Relaxed structures from a DFT study of Cl at the Σ5 (210)[001] symmetric tilt grain boundary in bcc Mo

They can include metastable forms and reference structures, such as a clean host or a free molecule. Learned potentials proposed many of the starting structures, and made any amorphous part.

A periodic cell (1 Cl and 145 Mo atoms), relaxed in r2SCAN with the first 21 atoms held:
146
Lattice="12.6031 0 0 0 7.0453 0 0 0 26.1918" pbc="T T T"
Mo 9.452 1.679 0
Mo 4.401 1.765 0.131
Mo 6.965 1.769 0.29
Mo 2.405 4.184 1.033
Mo 5.536 4.225 1.046
Mo 8.645 4.182 1.039
Mo 11.814 4.15 1.012
Mo 0.781 6.439 1.406
Mo 10.29 6.401 1.434
Mo 7.126 6.347 1.508
Mo 3.927 6.376 1.476
Mo 11.779 6.347 24.684
Mo 2.375 6.376 24.716
Mo 5.52 6.439 24.786
Mo 8.614 6.401 24.758
Mo 0.765 4.225 25.146
Mo 3.897 4.184 25.158
Mo 7.091 4.15 25.18
Mo 10.26 4.182 25.152
Mo 11.94 1.769 25.902
Mo 1.901 1.765 26.061
Mo 11.83 1.42 2.267
Mo 2.436 1.41 2.365
Mo 8.67 1.395 2.448
Mo 5.539 1.389 2.481
Mo 0.822 3.53 3.027
Mo 10.25 3.527 3.034
Mo 3.986 3.538 3.065
Mo 7.103 3.531 3.086
Mo 2.394 5.668 3.693
Mo 5.542 5.659 3.737
Mo 8.694 5.656 3.712
Mo 11.848 5.671 3.652
Mo 0.817 0.697 4.393
Mo 3.964 0.704 4.449
Mo 10.28 0.696 4.419
Mo 7.118 0.7 4.458
Mo 2.395 2.839 5.128
Mo 11.849 2.835 5.093
Mo 5.545 2.842 5.193
Mo 8.693 2.837 5.164
Mo 0.825 4.945 5.801
Mo 3.974 4.947 5.839
Mo 10.275 4.934 5.808
Mo 7.124 4.952 5.851
Mo 2.405 0.01 6.523
Mo 11.852 0.007 6.49
Mo 8.705 7.043 6.534
Mo 5.55 0.008 6.573
Mo 0.827 2.114 7.208
Mo 10.272 2.109 7.242
Mo 3.978 2.12 7.274
Mo 7.122 2.127 7.267
Mo 2.409 4.223 7.913
Mo 8.707 4.233 7.938
Mo 11.859 4.219 7.88
Mo 5.556 4.23 7.971
Mo 10.281 6.35 8.616
Mo 0.833 6.366 8.609
Mo 3.993 6.367 8.665
Mo 7.128 6.372 8.667
Mo 8.734 1.411 9.318
Mo 11.876 1.397 9.329
Mo 2.406 1.4 9.367
Mo 5.556 1.391 9.434
Mo 0.817 3.526 9.988
Mo 10.298 3.519 10.01
Mo 3.967 3.54 10.054
Mo 7.125 3.554 10.057
Mo 2.38 5.662 10.628
Mo 11.866 5.664 10.595
Mo 8.807 5.606 10.685
Mo 5.442 5.635 10.791
Mo 10.398 0.66 11.519
Mo 0.871 0.716 11.576
Mo 4.029 0.671 11.629
Mo 8.696 2.817 12.016
Mo 11.852 2.832 12.034
Mo 2.35 2.89 12.056
Mo 5.514 2.926 12.083
Cl 7.988 0.309 12.247
Mo 0.66 5.295 12.778
Mo 10.749 5.193 12.996
Mo 3.124 5.4 13.104
Mo 8.215 5.043 13.297
Mo 5.579 5.195 13.404
Mo 10.171 2.812 14.133
Mo 0.77 2.903 14.11
Mo 3.937 2.854 14.14
Mo 7.015 2.816 14.206
Mo 2.259 0.637 14.532
Mo 11.795 0.592 14.496
Mo 5.384 0.687 14.703
Mo 8.608 0.671 14.746
Mo 0.731 5.62 15.37
Mo 10.127 5.635 15.473
Mo 3.887 5.652 15.568
Mo 7.004 5.681 15.592
Mo 2.319 3.519 16.141
Mo 11.745 3.515 16.115
Mo 5.465 3.524 16.213
Mo 8.586 3.523 16.186
Mo 0.728 1.377 16.762
Mo 3.885 1.392 16.838
Mo 10.181 1.379 16.81
Mo 7.039 1.395 16.884
Mo 11.764 6.346 17.503
Mo 2.297 6.355 17.53
Mo 5.457 6.349 17.597
Mo 8.615 6.338 17.581
Mo 0.735 4.215 18.212
Mo 10.192 4.212 18.242
Mo 3.881 4.215 18.285
Mo 7.038 4.213 18.313
Mo 2.311 2.115 18.931
Mo 11.77 2.11 18.914
Mo 5.462 2.109 18.982
Mo 8.619 2.105 18.964
Mo 0.742 0.001 19.612
Mo 10.196 7.044 19.64
Mo 3.889 0.004 19.672
Mo 7.044 0 19.705
Mo 11.774 4.941 20.333
Mo 2.318 4.943 20.353
Mo 5.471 4.936 20.4
Mo 8.625 4.933 20.385
Mo 0.746 2.836 20.997
Mo 10.202 2.832 21.029
Mo 3.894 2.832 21.064
Mo 7.046 2.831 21.099
Mo 2.33 0.696 21.75
Mo 11.78 0.693 21.731
Mo 5.477 0.694 21.801
Mo 8.62 0.691 21.779
Mo 0.755 5.654 22.451
Mo 3.905 5.663 22.499
Mo 7.054 5.668 22.541
Mo 10.207 5.655 22.474
Mo 2.315 3.534 23.128
Mo 11.801 3.528 23.105
Mo 5.479 3.525 23.172
Mo 8.654 3.526 23.157
Mo 0.757 1.386 23.709
Mo 10.232 1.394 23.744
Mo 3.859 1.406 23.825
Mo 7.071 1.421 23.923

A periodic cell (1 Cl and 145 Mo atoms), relaxed in r2SCAN with the first 21 atoms held:
146
Lattice="12.6031 0 0 0 7.0453 0 0 0 26.1918" pbc="T T T"
Mo 9.452 1.679 0
Mo 4.401 1.765 0.131
Mo 6.965 1.769 0.29
Mo 2.405 4.184 1.033
Mo 5.536 4.225 1.046
Mo 8.645 4.182 1.039
Mo 11.814 4.15 1.012
Mo 0.781 6.439 1.406
Mo 10.29 6.401 1.434
Mo 7.126 6.347 1.508
Mo 3.927 6.376 1.476
Mo 11.779 6.347 24.684
Mo 2.375 6.376 24.716
Mo 5.52 6.439 24.786
Mo 8.614 6.401 24.758
Mo 0.765 4.225 25.146
Mo 3.897 4.184 25.158
Mo 7.091 4.15 25.18
Mo 10.26 4.182 25.152
Mo 11.94 1.769 25.902
Mo 1.901 1.765 26.061
Mo 11.824 1.416 2.285
Mo 2.429 1.403 2.369
Mo 5.534 1.388 2.491
Mo 8.667 1.388 2.454
Mo 0.811 3.521 3.033
Mo 10.246 3.521 3.047
Mo 3.975 3.532 3.07
Mo 7.099 3.524 3.089
Mo 5.531 5.65 3.739
Mo 2.377 5.663 3.717
Mo 8.689 5.651 3.74
Mo 11.837 5.658 3.674
Mo 0.799 0.685 4.419
Mo 3.948 0.687 4.446
Mo 10.273 0.679 4.437
Mo 7.109 0.685 4.463
Mo 2.378 2.813 5.143
Mo 11.833 2.823 5.136
Mo 5.529 2.831 5.199
Mo 8.683 2.811 5.174
Mo 0.801 4.918 5.82
Mo 3.951 4.931 5.846
Mo 10.264 4.917 5.834
Mo 7.111 4.93 5.859
Mo 11.835 7.021 6.541
Mo 2.365 7.029 6.574
Mo 5.528 7.038 6.574
Mo 8.699 7.024 6.594
Mo 0.799 2.089 7.249
Mo 3.946 2.101 7.266
Mo 7.11 2.099 7.277
Mo 10.262 2.084 7.263
Mo 2.374 4.192 7.928
Mo 8.69 4.189 7.948
Mo 5.531 4.21 7.97
Mo 11.834 4.196 7.952
Mo 0.821 6.314 8.641
Mo 3.978 6.344 8.662
Mo 7.083 6.344 8.674
Mo 10.244 6.307 8.662
Mo 2.378 1.39 9.4
Mo 5.526 1.364 9.423
Mo 8.677 1.385 9.418
Mo 11.833 1.406 9.375
Mo 0.783 3.514 10.028
Mo 3.958 3.496 10.03
Mo 7.09 3.497 10.041
Mo 10.267 3.505 10.041
Mo 2.434 5.6 10.621
Mo 8.619 5.593 10.647
Mo 5.524 5.604 10.839
Cl 11.808 6.435 10.943
Mo 4.032 0.637 11.723
Mo 7.006 0.631 11.734
Mo 1.112 0.724 11.762
Mo 9.923 0.704 11.793
Mo 11.824 2.779 12.053
Mo 2.363 2.933 12.065
Mo 5.517 2.922 12.089
Mo 8.672 2.925 12.075
Mo 0.546 5.229 12.725
Mo 10.526 5.216 12.81
Mo 2.993 5.406 13.14
Mo 8.062 5.383 13.167
Mo 5.521 5.306 13.398
Mo 0.81 2.937 14.102
Mo 3.957 2.89 14.143
Mo 7.056 2.883 14.149
Mo 10.193 2.921 14.113
Mo 11.805 0.618 14.507
Mo 2.338 0.71 14.527
Mo 8.661 0.708 14.548
Mo 5.501 0.726 14.598
Mo 0.785 5.654 15.319
Mo 10.198 5.656 15.359
Mo 3.929 5.679 15.56
Mo 7.069 5.679 15.568
Mo 2.365 3.537 16.145
Mo 11.798 3.541 16.114
Mo 5.499 3.542 16.195
Mo 8.628 3.532 16.161
Mo 0.766 1.391 16.752
Mo 3.921 1.412 16.819
Mo 7.072 1.41 16.83
Mo 10.223 1.39 16.77
Mo 2.332 6.372 17.506
Mo 8.658 6.368 17.525
Mo 11.798 6.363 17.485
Mo 5.498 6.369 17.563
Mo 0.769 4.239 18.192
Mo 10.224 4.237 18.206
Mo 3.922 4.232 18.271
Mo 7.075 4.229 18.286
Mo 2.343 2.123 18.917
Mo 8.647 2.12 18.933
Mo 11.795 2.121 18.892
Mo 5.497 2.119 18.958
Mo 0.767 0.013 19.597
Mo 10.22 0.011 19.611
Mo 3.919 0.016 19.657
Mo 7.075 0.014 19.676
Mo 2.343 4.955 20.34
Mo 11.797 4.952 20.317
Mo 5.498 4.947 20.379
Mo 8.65 4.949 20.357
Mo 0.766 2.847 20.986
Mo 10.22 2.845 21.005
Mo 3.917 2.844 21.05
Mo 7.07 2.841 21.077
Mo 2.349 0.705 21.742
Mo 11.795 0.704 21.716
Mo 5.497 0.703 21.787
Mo 8.638 0.701 21.762
Mo 0.769 5.663 22.443
Mo 3.922 5.671 22.493
Mo 7.071 5.677 22.525
Mo 10.221 5.664 22.461
Mo 2.326 3.542 23.119
Mo 8.664 3.537 23.142
Mo 11.811 3.535 23.096
Mo 5.491 3.533 23.163
Mo 0.765 1.393 23.704
Mo 10.24 1.402 23.734
Mo 3.868 1.413 23.82
Mo 7.085 1.426 23.915

A slab (1 Cl and 145 Mo atoms), relaxed in r2SCAN with the first 21 atoms held:
146
Lattice="12.6031 0 0 0 7.0453 0 0 0 38.36" pbc="T T F"
Mo 2.376 6.385 17.696
Mo 5.518 6.445 17.735
Mo 8.611 6.407 17.716
Mo 11.773 6.369 17.674
Mo 0.765 4.234 18.107
Mo 3.894 4.19 18.112
Mo 7.087 4.167 18.13
Mo 10.257 4.192 18.113
Mo 11.947 1.785 18.876
Mo 1.913 1.766 19.008
Mo 9.458 1.677 19.153
Mo 4.397 1.759 19.28
Mo 6.964 1.787 19.431
Mo 2.398 4.194 20.187
Mo 5.528 4.236 20.19
Mo 8.638 4.195 20.188
Mo 11.805 4.174 20.171
Mo 0.776 6.447 20.563
Mo 3.915 6.391 20.597
Mo 7.118 6.372 20.633
Mo 10.282 6.41 20.575
Mo 5.48 4.861 6.501
Mo 8.649 4.859 6.497
Mo 0.766 2.691 7.139
Mo 3.97 2.863 7.113
Mo 7.066 2.868 7.061
Mo 10.16 2.866 7.11
Mo 2.327 0.79 7.703
Mo 5.484 0.785 7.721
Mo 8.648 0.784 7.717
Mo 11.807 0.792 7.7
Mo 7.065 5.636 8.32
Mo 3.932 5.655 8.335
Mo 10.201 5.657 8.33
Mo 0.766 5.748 8.42
Mo 2.339 3.551 9.048
Mo 11.794 3.552 9.044
Mo 5.492 3.529 9.121
Mo 8.64 3.528 9.116
Mo 0.766 1.426 9.795
Mo 3.902 1.415 9.778
Mo 7.066 1.396 9.782
Mo 10.23 1.415 9.772
Mo 2.33 6.348 10.46
Mo 5.478 6.348 10.503
Mo 8.654 6.348 10.498
Mo 11.805 6.348 10.456
Mo 0.766 4.239 11.177
Mo 3.91 4.247 11.19
Mo 7.066 4.249 11.216
Mo 10.223 4.247 11.18
Mo 2.345 2.127 11.891
Mo 5.496 2.127 11.915
Mo 8.636 2.126 11.91
Mo 11.79 2.126 11.886
Mo 0.769 0.017 12.575
Mo 3.925 0.02 12.604
Mo 7.064 0.025 12.629
Mo 10.207 0.019 12.591
Mo 2.346 4.963 13.306
Mo 5.495 4.953 13.329
Mo 8.636 4.954 13.322
Mo 11.792 4.963 13.296
Mo 7.066 2.849 14.027
Mo 0.767 2.856 13.96
Mo 3.92 2.854 13.999
Mo 10.213 2.856 13.979
Mo 2.35 0.712 14.714
Mo 5.495 0.71 14.736
Mo 8.632 0.707 14.725
Mo 11.791 0.712 14.699
Mo 0.768 5.675 15.411
Mo 3.923 5.681 15.441
Mo 10.213 5.675 15.427
Mo 7.065 5.685 15.47
Mo 5.485 3.544 16.111
Mo 8.659 3.546 16.103
Mo 2.323 3.555 16.086
Mo 11.807 3.55 16.072
Mo 0.763 1.406 16.667
Mo 10.239 1.411 16.7
Mo 3.874 1.421 16.77
Mo 7.081 1.432 16.866
Mo 11.81 1.439 21.447
Mo 2.416 1.426 21.527
Mo 5.527 1.412 21.632
Mo 8.658 1.417 21.605
Mo 0.802 3.548 22.185
Mo 3.965 3.562 22.218
Mo 7.088 3.551 22.223
Mo 10.237 3.558 22.202
Mo 11.83 5.691 22.84
Mo 2.368 5.687 22.864
Mo 5.522 5.68 22.885
Mo 8.68 5.681 22.874
Mo 0.795 0.718 23.572
Mo 3.937 0.715 23.58
Mo 7.102 0.719 23.604
Mo 10.265 0.713 23.567
Mo 2.367 2.86 24.304
Mo 5.521 2.867 24.336
Mo 8.681 2.863 24.322
Mo 11.831 2.858 24.285
Mo 0.795 4.956 24.967
Mo 3.94 4.975 25.002
Mo 7.101 4.968 24.982
Mo 10.259 4.971 24.991
Mo 2.361 0.033 25.709
Mo 5.521 0.031 25.715
Mo 8.683 0.03 25.708
Mo 11.835 0.033 25.694
Mo 0.797 2.145 26.413
Mo 3.941 2.126 26.392
Mo 7.101 2.143 26.406
Mo 10.258 2.125 26.385
Mo 2.366 4.256 27.113
Mo 5.523 4.257 27.115
Mo 8.678 4.256 27.108
Mo 11.831 4.255 27.106
Mo 0.796 6.361 27.796
Mo 3.942 6.367 27.85
Mo 7.1 6.356 27.804
Mo 10.256 6.366 27.842
Mo 5.528 1.429 28.526
Mo 8.673 1.428 28.52
Mo 2.36 1.431 28.561
Mo 11.838 1.431 28.556
Mo 10.226 3.555 29.15
Mo 0.798 3.581 29.248
Mo 3.973 3.556 29.155
Mo 7.1 3.58 29.23
Mo 2.381 5.658 29.973
Mo 5.522 5.677 29.954
Mo 8.679 5.677 29.951
Mo 11.818 5.657 29.969
Mo 7.1 0.758 30.549
Mo 0.797 0.68 30.566
Mo 3.963 0.872 30.609
Mo 10.236 0.872 30.604
Mo 8.695 2.849 31.189
Mo 5.505 2.851 31.192
Mo 2.444 2.892 31.292
Mo 11.755 2.891 31.29
Mo 3.942 4.834 31.783
Mo 10.258 4.835 31.779
Cl 0.796 1.896 32.894

A slab (1 Cl and 146 Mo atoms), relaxed in r2SCAN with the first 21 atoms held:
147
Lattice="12.6031 0 0 0 7.0453 0 0 0 38.36" pbc="T T F"
Mo 2.376 6.385 17.696
Mo 5.518 6.445 17.735
Mo 8.611 6.407 17.716
Mo 11.773 6.369 17.674
Mo 0.765 4.234 18.107
Mo 3.894 4.19 18.112
Mo 7.087 4.167 18.13
Mo 10.257 4.192 18.113
Mo 11.947 1.785 18.876
Mo 1.913 1.766 19.008
Mo 9.458 1.677 19.153
Mo 4.397 1.759 19.28
Mo 6.964 1.787 19.431
Mo 2.398 4.194 20.187
Mo 5.528 4.236 20.19
Mo 8.638 4.195 20.188
Mo 11.805 4.174 20.171
Mo 0.776 6.447 20.563
Mo 3.915 6.391 20.597
Mo 7.118 6.372 20.633
Mo 10.282 6.41 20.575
Mo 5.482 4.869 6.501
Mo 8.651 4.867 6.498
Mo 0.768 2.698 7.14
Mo 3.973 2.871 7.114
Mo 7.068 2.875 7.061
Mo 10.162 2.873 7.11
Mo 2.329 0.797 7.703
Mo 5.487 0.792 7.722
Mo 8.651 0.791 7.717
Mo 11.81 0.798 7.7
Mo 7.068 5.644 8.32
Mo 3.934 5.662 8.336
Mo 10.204 5.664 8.33
Mo 0.768 5.755 8.421
Mo 2.341 3.558 9.049
Mo 11.797 3.559 9.045
Mo 5.494 3.535 9.121
Mo 8.642 3.535 9.116
Mo 0.768 1.433 9.795
Mo 3.905 1.421 9.778
Mo 7.068 1.403 9.782
Mo 10.232 1.421 9.772
Mo 2.332 6.354 10.46
Mo 5.48 6.355 10.504
Mo 8.656 6.354 10.498
Mo 11.807 6.355 10.456
Mo 0.768 4.245 11.177
Mo 3.912 4.253 11.19
Mo 7.067 4.255 11.216
Mo 10.225 4.253 11.18
Mo 2.347 2.133 11.891
Mo 5.497 2.133 11.915
Mo 8.637 2.132 11.91
Mo 11.792 2.132 11.886
Mo 0.77 0.021 12.575
Mo 3.926 0.025 12.604
Mo 7.066 0.03 12.629
Mo 10.209 0.024 12.591
Mo 2.347 4.967 13.306
Mo 5.496 4.957 13.33
Mo 8.637 4.958 13.323
Mo 11.793 4.968 13.296
Mo 0.768 2.86 13.961
Mo 3.921 2.858 13.999
Mo 7.067 2.853 14.027
Mo 10.214 2.86 13.978
Mo 2.351 0.716 14.714
Mo 5.496 0.714 14.736
Mo 8.633 0.711 14.725
Mo 11.792 0.715 14.699
Mo 0.769 5.678 15.411
Mo 3.923 5.684 15.441
Mo 10.214 5.678 15.427
Mo 7.066 5.688 15.47
Mo 5.485 3.547 16.111
Mo 8.66 3.549 16.103
Mo 2.324 3.557 16.086
Mo 11.808 3.553 16.072
Mo 0.764 1.408 16.667
Mo 10.239 1.413 16.7
Mo 3.874 1.423 16.77
Mo 7.082 1.433 16.866
Mo 11.807 1.435 21.447
Mo 2.418 1.424 21.525
Mo 5.529 1.411 21.635
Mo 8.654 1.417 21.607
Mo 0.803 3.543 22.174
Mo 3.969 3.559 22.212
Mo 7.088 3.552 22.229
Mo 10.234 3.553 22.195
Mo 11.83 5.688 22.835
Mo 2.368 5.684 22.858
Mo 5.522 5.68 22.891
Mo 8.68 5.682 22.88
Mo 0.796 0.714 23.557
Mo 3.941 0.714 23.581
Mo 7.102 0.716 23.609
Mo 10.262 0.712 23.567
Mo 2.372 2.859 24.296
Mo 5.526 2.866 24.345
Mo 8.678 2.862 24.33
Mo 11.827 2.858 24.278
Mo 0.796 4.955 24.952
Mo 3.946 4.967 24.989
Mo 7.102 4.964 24.999
Mo 10.254 4.962 24.978
Mo 2.368 0.034 25.691
Mo 5.524 0.034 25.733
Mo 8.68 0.033 25.726
Mo 11.829 0.034 25.677
Mo 0.797 2.135 26.378
Mo 3.945 2.129 26.394
Mo 7.102 2.135 26.432
Mo 10.256 2.128 26.387
Mo 2.376 4.255 27.093
Mo 5.53 4.258 27.131
Mo 8.673 4.257 27.125
Mo 11.824 4.254 27.086
Mo 0.797 6.351 27.776
Mo 3.963 6.359 27.82
Mo 7.102 6.356 27.831
Mo 10.239 6.357 27.813
Mo 2.38 1.416 28.531
Mo 11.82 1.415 28.525
Mo 5.539 1.439 28.576
Mo 8.665 1.438 28.572
Mo 0.799 3.536 29.173
Mo 10.276 3.55 29.162
Mo 3.925 3.55 29.167
Mo 7.101 3.576 29.267
Mo 2.373 5.663 29.958
Mo 5.533 5.691 29.961
Mo 8.67 5.69 29.957
Mo 11.828 5.662 29.954
Mo 7.101 0.683 30.594
Mo 0.799 0.764 30.571
Mo 3.938 0.814 30.589
Mo 10.263 0.813 30.583
Mo 2.355 2.888 31.249
Mo 11.846 2.885 31.246
Mo 5.425 2.928 31.297
Mo 8.778 2.927 31.294
Mo 0.797 4.819 31.831
Mo 3.932 4.849 31.812
Mo 10.271 4.85 31.808
Cl 7.103 1.899 32.878

A slab (1 Cl and 145 Mo atoms), relaxed in r2SCAN with the first 21 atoms held:
146
Lattice="12.6031 0 0 0 7.0453 0 0 0 38.36" pbc="T T F"
Mo 2.376 6.385 17.696
Mo 5.518 6.445 17.735
Mo 8.611 6.407 17.716
Mo 11.773 6.369 17.674
Mo 0.765 4.234 18.107
Mo 3.894 4.19 18.112
Mo 7.087 4.167 18.13
Mo 10.257 4.192 18.113
Mo 11.947 1.785 18.876
Mo 1.913 1.766 19.008
Mo 9.458 1.677 19.153
Mo 4.397 1.759 19.28
Mo 6.964 1.787 19.431
Mo 2.398 4.194 20.187
Mo 5.528 4.236 20.19
Mo 8.638 4.195 20.188
Mo 11.805 4.174 20.171
Mo 0.776 6.447 20.563
Mo 3.915 6.391 20.597
Mo 7.118 6.372 20.633
Mo 10.282 6.41 20.575
Cl 0.768 6.547 6.048
Mo 5.48 4.873 6.51
Mo 8.65 4.872 6.507
Mo 0.766 2.787 7.138
Mo 3.971 2.864 7.112
Mo 7.066 2.87 7.069
Mo 10.161 2.866 7.108
Mo 11.805 0.831 7.65
Mo 2.33 0.829 7.653
Mo 5.479 0.793 7.72
Mo 8.654 0.793 7.716
Mo 7.066 5.642 8.316
Mo 10.181 5.66 8.346
Mo 0.766 5.654 8.411
Mo 3.952 5.659 8.351
Mo 5.494 3.529 9.127
Mo 8.639 3.529 9.123
Mo 2.347 3.556 9.061
Mo 11.788 3.558 9.057
Mo 0.767 1.42 9.768
Mo 3.914 1.423 9.781
Mo 7.066 1.398 9.782
Mo 10.22 1.424 9.774
Mo 2.329 6.357 10.443
Mo 11.807 6.358 10.438
Mo 5.478 6.349 10.504
Mo 8.655 6.349 10.498
Mo 0.766 4.245 11.179
Mo 3.909 4.25 11.198
Mo 7.066 4.251 11.218
Mo 10.225 4.251 11.188
Mo 2.345 2.127 11.889
Mo 5.495 2.128 11.917
Mo 8.638 2.127 11.912
Mo 11.791 2.126 11.883
Mo 0.769 0.019 12.565
Mo 3.925 0.024 12.608
Mo 7.065 0.027 12.632
Mo 10.208 0.023 12.595
Mo 2.345 4.965 13.302
Mo 5.494 4.953 13.33
Mo 8.638 4.954 13.323
Mo 11.792 4.965 13.292
Mo 0.767 2.855 13.961
Mo 3.918 2.855 14
Mo 7.066 2.851 14.031
Mo 10.216 2.856 13.98
Mo 2.349 0.712 14.713
Mo 5.494 0.71 14.735
Mo 8.633 0.707 14.723
Mo 11.793 0.712 14.698
Mo 0.768 5.675 15.408
Mo 3.922 5.68 15.442
Mo 10.214 5.674 15.428
Mo 7.065 5.685 15.474
Mo 5.485 3.544 16.111
Mo 8.659 3.545 16.103
Mo 2.323 3.556 16.084
Mo 11.808 3.551 16.07
Mo 0.764 1.406 16.667
Mo 10.239 1.411 16.7
Mo 3.874 1.421 16.77
Mo 7.082 1.433 16.869
Mo 11.808 1.436 21.444
Mo 2.417 1.423 21.524
Mo 5.528 1.408 21.631
Mo 8.657 1.414 21.604
Mo 0.802 3.543 22.18
Mo 7.088 3.547 22.227
Mo 3.966 3.559 22.217
Mo 10.235 3.554 22.202
Mo 11.829 5.686 22.836
Mo 2.368 5.682 22.86
Mo 5.522 5.675 22.887
Mo 8.679 5.677 22.875
Mo 0.795 0.713 23.565
Mo 3.939 0.71 23.58
Mo 7.101 0.713 23.61
Mo 10.263 0.708 23.567
Mo 2.369 2.854 24.298
Mo 5.524 2.861 24.338
Mo 8.678 2.857 24.324
Mo 11.828 2.853 24.28
Mo 0.795 4.95 24.96
Mo 3.943 4.968 25.004
Mo 7.101 4.957 24.991
Mo 10.255 4.964 24.994
Mo 2.363 0.023 25.696
Mo 5.524 0.024 25.719
Mo 8.68 0.022 25.712
Mo 11.832 0.023 25.682
Mo 0.797 2.138 26.397
Mo 3.944 2.116 26.396
Mo 7.101 2.137 26.417
Mo 10.255 2.115 26.39
Mo 2.368 4.25 27.104
Mo 11.829 4.248 27.097
Mo 5.526 4.252 27.122
Mo 8.675 4.251 27.115
Mo 0.796 6.347 27.781
Mo 7.1 6.35 27.802
Mo 10.252 6.353 27.849
Mo 3.946 6.354 27.857
Mo 2.364 1.414 28.522
Mo 5.532 1.417 28.535
Mo 8.67 1.416 28.529
Mo 11.834 1.413 28.517
Mo 3.947 3.527 29.18
Mo 10.252 3.527 29.174
Mo 0.798 3.57 29.224
Mo 7.1 3.574 29.241
Mo 2.38 5.662 29.965
Mo 5.514 5.668 29.972
Mo 8.686 5.668 29.968
Mo 11.819 5.66 29.96
Mo 0.797 0.759 30.543
Mo 7.099 0.76 30.559
Mo 3.947 0.857 30.632
Mo 10.252 0.857 30.626
Mo 2.387 2.842 31.201
Mo 5.5 2.848 31.206
Mo 8.7 2.847 31.203
Mo 11.811 2.84 31.199
Mo 3.94 4.853 31.766
Mo 10.259 4.854 31.762

A slab (1 Cl and 145 Mo atoms), relaxed in r2SCAN with the first 21 atoms held:
146
Lattice="12.6031 0 0 0 7.0453 0 0 0 38.36" pbc="T T F"
Mo 2.376 6.385 17.696
Mo 5.518 6.445 17.735
Mo 8.611 6.407 17.716
Mo 11.773 6.369 17.674
Mo 0.765 4.234 18.107
Mo 3.894 4.19 18.112
Mo 7.087 4.167 18.13
Mo 10.257 4.192 18.113
Mo 11.947 1.785 18.876
Mo 1.913 1.766 19.008
Mo 9.458 1.677 19.153
Mo 4.397 1.759 19.28
Mo 6.964 1.787 19.431
Mo 2.398 4.194 20.187
Mo 5.528 4.236 20.19
Mo 8.638 4.195 20.188
Mo 11.805 4.174 20.171
Mo 0.776 6.447 20.563
Mo 3.915 6.391 20.597
Mo 7.118 6.372 20.633
Mo 10.282 6.41 20.575
Cl 7.064 6.808 5.785
Mo 8.594 4.883 6.538
Mo 10.195 2.81 7.105
Mo 7.103 2.933 7.101
Mo 0.754 2.711 7.161
Mo 3.949 2.698 7.159
Mo 8.637 0.86 7.647
Mo 2.338 0.793 7.72
Mo 5.484 0.792 7.669
Mo 11.807 0.755 7.738
Mo 10.208 5.633 8.344
Mo 7.044 5.616 8.379
Mo 0.734 5.726 8.403
Mo 3.902 5.717 8.441
Mo 2.33 3.543 9.04
Mo 11.795 3.553 9.045
Mo 8.645 3.535 9.113
Mo 5.473 3.553 9.063
Mo 0.763 1.414 9.803
Mo 3.886 1.426 9.82
Mo 7.047 1.42 9.773
Mo 10.225 1.413 9.783
Mo 2.338 6.345 10.451
Mo 11.797 6.347 10.479
Mo 5.467 6.362 10.484
Mo 8.63 6.358 10.451
Mo 0.765 4.235 11.175
Mo 3.91 4.233 11.2
Mo 10.215 4.246 11.19
Mo 7.057 4.251 11.202
Mo 2.34 2.123 11.903
Mo 5.49 2.139 11.902
Mo 8.632 2.126 11.903
Mo 11.784 2.134 11.893
Mo 0.761 0.01 12.589
Mo 3.922 0.014 12.605
Mo 7.057 0.026 12.618
Mo 10.204 0.02 12.6
Mo 2.34 4.968 13.3
Mo 5.49 4.958 13.325
Mo 8.63 4.964 13.304
Mo 11.783 4.965 13.302
Mo 3.916 2.85 14.003
Mo 0.757 2.857 13.967
Mo 7.06 2.853 14.023
Mo 10.205 2.856 13.983
Mo 2.345 0.714 14.719
Mo 5.493 0.715 14.734
Mo 8.627 0.71 14.72
Mo 11.785 0.713 14.695
Mo 0.764 5.673 15.421
Mo 3.919 5.681 15.441
Mo 10.209 5.675 15.434
Mo 7.062 5.688 15.47
Mo 5.484 3.547 16.109
Mo 11.804 3.548 16.068
Mo 2.322 3.556 16.082
Mo 8.654 3.551 16.093
Mo 0.76 1.405 16.672
Mo 10.233 1.411 16.703
Mo 3.872 1.42 16.772
Mo 7.078 1.435 16.867
Mo 11.807 1.435 21.444
Mo 2.418 1.422 21.524
Mo 5.529 1.409 21.633
Mo 8.655 1.414 21.606
Mo 0.803 3.541 22.18
Mo 7.088 3.549 22.226
Mo 3.967 3.555 22.212
Mo 10.234 3.55 22.196
Mo 11.829 5.686 22.835
Mo 2.368 5.681 22.859
Mo 5.521 5.676 22.888
Mo 8.68 5.677 22.877
Mo 0.795 0.71 23.564
Mo 3.939 0.711 23.582
Mo 7.102 0.713 23.604
Mo 10.263 0.708 23.569
Mo 2.37 2.855 24.297
Mo 5.523 2.862 24.341
Mo 8.68 2.858 24.326
Mo 11.828 2.853 24.279
Mo 0.795 4.946 24.959
Mo 3.942 4.962 24.993
Mo 7.101 4.961 24.993
Mo 10.257 4.957 24.982
Mo 2.364 0.027 25.695
Mo 5.521 0.025 25.722
Mo 8.683 0.023 25.714
Mo 11.832 0.027 25.681
Mo 0.797 2.133 26.387
Mo 3.942 2.122 26.401
Mo 7.102 2.13 26.417
Mo 10.257 2.121 26.395
Mo 2.372 4.253 27.1
Mo 5.53 4.253 27.125
Mo 8.672 4.251 27.118
Mo 11.826 4.251 27.092
Mo 0.796 6.346 27.772
Mo 3.958 6.35 27.829
Mo 7.101 6.344 27.824
Mo 10.242 6.348 27.822
Mo 2.376 1.406 28.536
Mo 5.536 1.424 28.535
Mo 8.666 1.423 28.53
Mo 11.823 1.405 28.531
Mo 0.798 3.53 29.183
Mo 3.951 3.525 29.198
Mo 10.249 3.524 29.192
Mo 7.1 3.567 29.246
Mo 2.379 5.654 29.972
Mo 5.527 5.697 29.958
Mo 8.674 5.696 29.954
Mo 11.821 5.652 29.968
Mo 0.798 0.768 30.572
Mo 3.968 0.802 30.61
Mo 7.1 0.765 30.575
Mo 10.232 0.802 30.605
Mo 5.474 2.872 31.192
Mo 8.727 2.87 31.19
Mo 2.352 2.882 31.272
Mo 11.847 2.88 31.269
Mo 3.91 4.89 31.801
Mo 10.29 4.891 31.797
Mo 0.796 4.774 31.854
